Relaxed structures: R-3m KLuS2(10-14) on P63/mmc MoTe2(0001)

4 cells of KLuS2(10-14) on 12 of MoTe2(0001), with [12-3-1] along [5-4-10]; the film is strained by −0.2% and −2.6% in the plane and +0.7% along its normal. The learned potential PET-MAD placed the film on the substrate, for up to three pairs of terminations. DFT then relaxed up to 6 Å on each side of the interface, with the rest of the substrate held and the rest of the film rigid, and the same atoms of each slab alone.

The interface (28 K, 28 Lu, 48 Mo, 56 S and 96 Te atoms), relaxed in r2SCAN+rVV10:
256
Lattice="-1.7729 9.2123 0 -14.1833 0 0 0 0 60.48" pbc="T T F"
Te -12.415 1.024 7.221
Te -8.869 1.024 7.221
Te -5.324 1.024 7.221
Te -1.778 1.024 7.221
Te -14.188 4.094 7.221
Te -10.642 4.094 7.221
Te -7.097 4.094 7.221
Te -3.551 4.094 7.221
Te -12.415 7.165 7.221
Te -8.869 7.165 7.221
Te -5.324 7.165 7.221
Te -1.778 7.165 7.221
Mo -14.19 2.048 9.01
Mo -10.644 2.048 9.01
Mo -7.099 2.048 9.01
Mo -3.553 2.048 9.01
Mo -12.417 5.119 9.01
Mo -8.871 5.119 9.01
Mo -5.326 5.119 9.01
Mo -1.78 5.119 9.01
Mo -14.19 8.19 9.01
Mo -10.644 8.19 9.01
Mo -7.099 8.19 9.01
Mo -3.553 8.19 9.01
Te -12.416 1.024 10.804
Te -8.87 1.024 10.804
Te -5.325 1.024 10.804
Te -1.779 1.024 10.804
Te -14.189 4.094 10.804
Te -10.643 4.094 10.804
Te -7.098 4.094 10.804
Te -3.552 4.094 10.804
Te -12.416 7.165 10.804
Te -8.87 7.165 10.804
Te -5.325 7.165 10.804
Te -1.779 7.165 10.804
Te -14.183 2.047 14.282
Te -10.637 2.047 14.282
Te -7.092 2.047 14.282
Te -3.546 2.047 14.282
Te -12.41 5.118 14.282
Te -8.865 5.118 14.282
Te -5.319 5.118 14.282
Te -1.773 5.118 14.282
Te -14.183 8.189 14.282
Te -10.637 8.189 14.282
Te -7.092 8.189 14.282
Te -3.546 8.189 14.282
Mo -12.41 1.024 16.077
Mo -8.865 1.024 16.077
Mo -5.319 1.024 16.077
Mo -1.773 1.024 16.077
Mo -14.183 4.094 16.077
Mo -10.637 4.094 16.077
Mo -7.092 4.094 16.077
Mo -3.546 4.094 16.077
Mo -12.41 7.165 16.077
Mo -8.865 7.165 16.077
Mo -5.319 7.165 16.077
Mo -1.773 7.165 16.077
Te -14.183 2.047 17.873
Te -10.637 2.047 17.873
Te -7.092 2.047 17.873
Te -3.546 2.047 17.873
Te -12.41 5.118 17.873
Te -8.865 5.118 17.873
Te -5.319 5.118 17.873
Te -1.773 5.118 17.873
Te -14.183 8.189 17.873
Te -10.637 8.189 17.873
Te -7.092 8.189 17.873
Te -3.546 8.189 17.873
Te -12.41 1.024 21.402
Te -8.865 1.024 21.402
Te -5.319 1.024 21.402
Te -1.773 1.024 21.402
Te -14.183 4.094 21.402
Te -10.637 4.094 21.402
Te -7.092 4.094 21.402
Te -3.546 4.094 21.402
Te -12.41 7.165 21.402
Te -8.865 7.165 21.402
Te -5.319 7.165 21.402
Te -1.773 7.165 21.402
Mo -14.183 2.047 23.197
Mo -10.637 2.047 23.197
Mo -7.092 2.047 23.197
Mo -3.546 2.047 23.197
Mo -12.41 5.118 23.197
Mo -8.865 5.118 23.197
Mo -5.319 5.118 23.197
Mo -1.773 5.118 23.197
Mo -14.183 8.189 23.197
Mo -10.637 8.189 23.197
Mo -7.092 8.189 23.197
Mo -3.546 8.189 23.197
Te -12.41 1.024 24.992
Te -8.865 1.024 24.992
Te -5.319 1.024 24.992
Te -1.773 1.024 24.992
Te -14.183 4.094 24.992
Te -10.637 4.094 24.992
Te -7.092 4.094 24.992
Te -3.546 4.094 24.992
Te -12.41 7.165 24.992
Te -8.865 7.165 24.992
Te -5.319 7.165 24.992
Te -1.773 7.165 24.992
Te -7.09 2.038 28.435
Te -5.301 5.103 28.446
Te -7.085 8.169 28.439
Te -10.654 2.039 28.474
Te -3.531 2.038 28.459
Te -14.172 2.054 28.509
Te -12.423 5.123 28.494
Te -8.874 5.112 28.454
Te -1.758 5.116 28.502
Te -14.178 8.179 28.509
Te -10.644 8.185 28.468
Te -3.511 8.184 28.482
Mo -8.854 1.033 30.243
Mo -5.322 1.004 30.228
Mo -7.086 4.083 30.229
Mo -8.859 7.164 30.247
Mo -5.311 7.151 30.233
Mo -12.402 1.01 30.298
Mo -1.778 1.02 30.274
Mo -14.182 4.103 30.313
Mo -10.64 4.09 30.258
Mo -3.548 4.08 30.263
Mo -12.394 7.167 30.294
Mo -1.762 7.151 30.308
Te -7.069 2.046 32.032
Te -3.58 2.026 32.04
Te -8.849 5.11 32.029
Te -5.333 5.107 32.031
Te -7.074 8.172 32.026
Te -14.187 2.041 32.073
Te -10.614 2.048 32.056
Te -12.384 5.117 32.08
Te -1.801 5.099 32.105
Te -14.163 8.172 32.108
Te -10.603 8.22 32.053
Te -3.56 8.18 32.055
K -10.932 3.765 35.365
K -7.83 6.075 35.428
S -5.927 0.067 35.457
K -14.044 1.456 35.547
S -2.8 2.353 35.514
S -13.891 4.652 35.455
S -10.8 6.937 35.472
K -4.749 8.374 35.466
Lu -2.261 4.886 35.85
Lu -8.482 0.266 35.872
S -11.11 0.62 35.852
Lu -5.373 2.586 35.886
S -8.016 2.925 35.858
S -4.904 5.229 35.868
Lu -13.362 7.188 35.857
S -1.813 7.533 35.854
S -8.504 0.322 38.443
S -2.295 4.936 38.44
S -13.382 7.235 38.437
S -5.406 2.628 38.453
Lu -8.051 2.986 38.549
K -13.551 4.086 38.535
K -10.456 6.375 38.539
K -7.351 8.687 38.54
Lu -11.147 0.678 38.552
K -2.475 1.788 38.567
Lu -4.937 5.288 38.556
Lu -1.84 7.584 38.55
S -13.756 0.983 38.75
S -10.657 3.283 38.741
S -7.55 5.591 38.742
S -4.45 7.896 38.745
S -11.099 0.622 41.253
S -7.997 2.926 41.253
S -4.894 5.229 41.253
S -1.792 7.532 41.253
Lu -13.73 0.949 41.458
K -5.087 2.1 41.459
Lu -10.627 3.252 41.458
K -1.984 4.403 41.459
Lu -7.524 5.555 41.458
K -13.065 6.706 41.459
Lu -4.422 7.858 41.458
K -9.962 9.009 41.459
S -2.178 1.275 41.664
S -13.259 3.578 41.664
S -10.156 5.881 41.664
S -7.053 8.184 41.664
S -13.679 0.928 44.158
S -10.576 3.231 44.158
S -7.474 5.534 44.158
S -4.371 7.837 44.158
K -10.769 0.102 44.365
Lu -2.126 1.254 44.364
K -7.666 2.405 44.365
Lu -13.207 3.557 44.364
K -4.564 4.709 44.365
Lu -10.104 5.86 44.364
K -1.461 7.012 44.365
Lu -7.001 8.164 44.364
S -4.758 1.58 44.569
S -1.655 3.883 44.569
S -12.736 6.186 44.569
S -9.633 8.489 44.569
S -2.075 1.234 47.063
S -13.156 3.537 47.063
S -10.053 5.84 47.063
S -6.951 8.143 47.063
K -13.348 0.408 47.27
Lu -4.705 1.56 47.269
K -10.246 2.711 47.27
Lu -1.603 3.863 47.269
K -7.143 5.014 47.27
Lu -12.683 6.166 47.269
K -4.04 7.317 47.27
Lu -9.581 8.469 47.269
S -7.337 1.886 47.475
S -4.234 4.189 47.475
S -15.315 6.492 47.475
S -12.213 8.795 47.475
S -4.68 1.52 49.993
S -1.577 3.823 49.993
S -12.658 6.127 49.993
S -9.556 8.43 49.993
K -1.792 0.736 50.198
Lu -7.293 1.836 50.186
K -12.872 3.039 50.198
Lu -4.191 4.139 50.186
K -9.77 5.342 50.198
Lu -15.271 6.442 50.186
K -6.667 7.645 50.198
Lu -12.169 8.745 50.186
S -9.949 2.206 50.259
S -6.847 4.509 50.259
S -3.744 6.812 50.259
S -14.825 9.115 50.259
Lu -9.992 2.281 52.84
Lu -6.889 4.584 52.84
Lu -3.787 6.887 52.84
Lu -14.867 9.19 52.84
S -7.343 1.907 52.879
S -4.241 4.21 52.879
S -15.321 6.513 52.879
S -12.219 8.816 52.879
S -1.462 0.192 53.281
K -4.412 1.053 53.284
S -12.543 2.495 53.281
K -1.309 3.356 53.284
S -9.44 4.798 53.281
K -12.39 5.659 53.284
S -6.338 7.101 53.281
K -9.287 7.963 53.284

The strained slab of R-3m KLuS2(10-14) alone (28 K, 28 Lu and 56 S atoms), relaxed in r2SCAN+rVV10:
112
Lattice="-1.7729 9.2123 0 -14.1833 0 0 0 0 32" pbc="T T F"
S -5.907 0.035 7.089
K -14.033 1.454 7.061
S -2.805 2.338 7.089
K -10.929 3.76 7.062
S -13.885 4.641 7.09
K -7.827 6.062 7.067
S -10.783 6.945 7.088
K -4.724 8.365 7.059
Lu -8.457 0.249 7.54
S -11.099 0.603 7.497
Lu -5.354 2.552 7.54
S -7.996 2.906 7.497
Lu -2.251 4.854 7.54
S -4.893 5.209 7.497
Lu -13.332 7.158 7.54
S -1.791 7.511 7.497
S -8.495 0.313 10.105
S -5.392 2.616 10.105
S -2.289 4.919 10.105
S -13.37 7.223 10.104
Lu -11.143 0.673 10.197
K -2.464 1.767 10.184
Lu -8.04 2.976 10.197
K -13.544 4.071 10.184
Lu -4.937 5.279 10.197
K -10.443 6.372 10.183
Lu -1.835 7.582 10.197
K -7.339 8.677 10.184
S -13.75 0.975 10.384
S -10.647 3.278 10.384
S -7.545 5.581 10.384
S -4.442 7.884 10.383
S -11.097 0.619 12.898
S -7.994 2.922 12.898
S -4.892 5.225 12.898
S -1.789 7.528 12.898
Lu -13.727 0.945 13.104
K -5.084 2.096 13.104
Lu -10.624 3.248 13.104
K -1.981 4.399 13.104
Lu -7.522 5.551 13.104
K -13.062 6.702 13.104
Lu -4.419 7.854 13.104
K -9.959 9.005 13.104
S -2.175 1.271 13.309
S -13.256 3.574 13.309
S -10.153 5.877 13.309
S -7.051 8.18 13.309
S -13.676 0.924 15.803
S -10.574 3.227 15.803
S -7.471 5.53 15.803
S -4.369 7.833 15.803
K -10.766 0.099 16.01
Lu -2.123 1.25 16.009
K -7.663 2.402 16.01
Lu -13.204 3.554 16.009
K -4.561 4.705 16.01
Lu -10.101 5.857 16.009
K -1.458 7.008 16.01
Lu -6.999 8.16 16.009
S -4.755 1.576 16.215
S -1.652 3.879 16.215
S -12.733 6.183 16.215
S -9.63 8.486 16.215
S -2.072 1.23 18.709
S -13.153 3.533 18.709
S -10.051 5.836 18.709
S -6.948 8.139 18.709
K -13.346 0.404 18.915
Lu -4.703 1.556 18.914
K -10.243 2.707 18.915
Lu -1.6 3.859 18.914
K -7.14 5.01 18.915
Lu -12.681 6.162 18.914
K -4.038 7.314 18.915
Lu -9.578 8.465 18.914
S -7.334 1.882 19.12
S -4.232 4.185 19.12
S -15.312 6.488 19.12
S -12.21 8.791 19.12
S -4.677 1.516 21.639
S -1.575 3.82 21.639
S -12.655 6.123 21.639
S -9.553 8.426 21.639
K -1.789 0.732 21.843
Lu -7.291 1.833 21.831
K -12.87 3.035 21.843
Lu -4.188 4.136 21.831
K -9.767 5.338 21.843
Lu -15.269 6.439 21.831
K -6.664 7.641 21.843
Lu -12.166 8.742 21.831
S -9.947 2.202 21.904
S -6.844 4.505 21.904
S -3.741 6.808 21.904
S -14.822 9.111 21.904
S -7.341 1.903 24.524
Lu -9.989 2.277 24.486
S -4.238 4.207 24.524
Lu -6.886 4.58 24.486
S -15.319 6.51 24.524
Lu -3.784 6.883 24.486
S -12.216 8.813 24.524
Lu -14.865 9.186 24.486
S -1.459 0.188 24.926
K -4.409 1.049 24.93
S -12.54 2.491 24.926
K -1.306 3.353 24.93
S -9.438 4.794 24.926
K -12.387 5.656 24.93
S -6.335 7.097 24.926
K -9.284 7.959 24.93
